Relaxed point defects in Cu3SbTe4 (I-42m)

Each is one defect in a periodic cell, named by the atoms that it adds and removes. Nearby atoms may have rearranged, and its site needn't be the most stable one. Unless it was free, the lattice is the bulk crystal's, which may come from another functional.

One interstitial Ne atom (Cu24NeSb8Te32), relaxed in r2SCAN+rVV10 with the lattice free:
65
Lattice="-12.0982 -0.0112 0.0066 6.037 -6.05 12.0789 24.1835 0.0095 24.1446" pbc="T T T"
Te -4.406 -1.589 4.4
Te 1.628 -1.528 4.393
Cu -9.008 -2.964 6.044
Te -1.662 -1.673 7.675
Te 4.405 -1.638 7.724
Cu -6.032 -3.042 9.07
Cu 0.001 -3.025 9.061
Te -1.364 -4.688 10.433
Te 4.694 -4.689 10.426
Te 7.421 -1.357 10.419
Te 1.354 -1.349 10.426
Sb -3.024 -3.029 12.03
Sb 3.039 -3.003 12.02
Cu -0.003 -6.046 12.112
Cu 6.042 -6.033 12.113
Te 1.42 -4.622 13.694
Te 7.458 -4.627 13.7
Te 4.652 -1.391 13.708
Te 10.72 -1.424 13.694
Cu 9.126 -0.011 15.033
Cu 3.017 -6.015 15.098
Cu 9.092 -5.997 15.085
Cu 0.028 -3.026 15.098
Cu 6.059 -3.013 15.086
Te 4.439 -4.414 16.468
Te 10.502 -4.401 16.472
Te 7.664 -1.616 16.469
Te 13.727 -1.592 16.462
Cu 3.003 -3.04 18.069
Cu 9.067 -3.015 18.066
Sb 6.036 -6.026 18.165
Sb 12.085 -6.045 18.151
Sb 18.057 -0.073 18.232
Te 7.716 -4.364 19.749
Te 13.743 -4.386 19.744
Te 10.418 -1.656 19.747
Te 16.417 -1.713 19.81
Cu 3.017 -6.057 21.122
Cu 9.049 -6.027 21.142
Cu 12.084 -3.015 21.116
Cu 6.049 -3.044 21.154
Te 10.723 -4.672 22.498
Te 16.784 -4.705 22.503
Te 13.425 -1.346 22.503
Te 19.501 -1.347 22.498
Sb 9.062 -3.019 24.103
Sb 15.14 -2.99 24.074
Cu 12.085 -6.045 24.158
Cu 18.145 -6.04 24.185
Te 13.521 -4.609 25.707
Te 19.552 -4.624 25.772
Te 16.744 -1.386 25.794
Te 22.754 -1.362 25.766
Cu 24.167 -2.956 27.105
Cu 9.067 -6.034 27.165
Cu 18.181 -2.989 27.157
Te 16.6 -4.416 28.545
Te 22.562 -4.417 28.542
Ne 13.582 -4.548 28.738
Cu 21.163 -3.015 30.138
Sb 18.153 -6.046 30.237
Te 19.814 -4.366 31.821
Te 25.845 -4.372 31.843
Cu 21.134 -6.033 33.226
Cu 27.201 -6.032 33.206
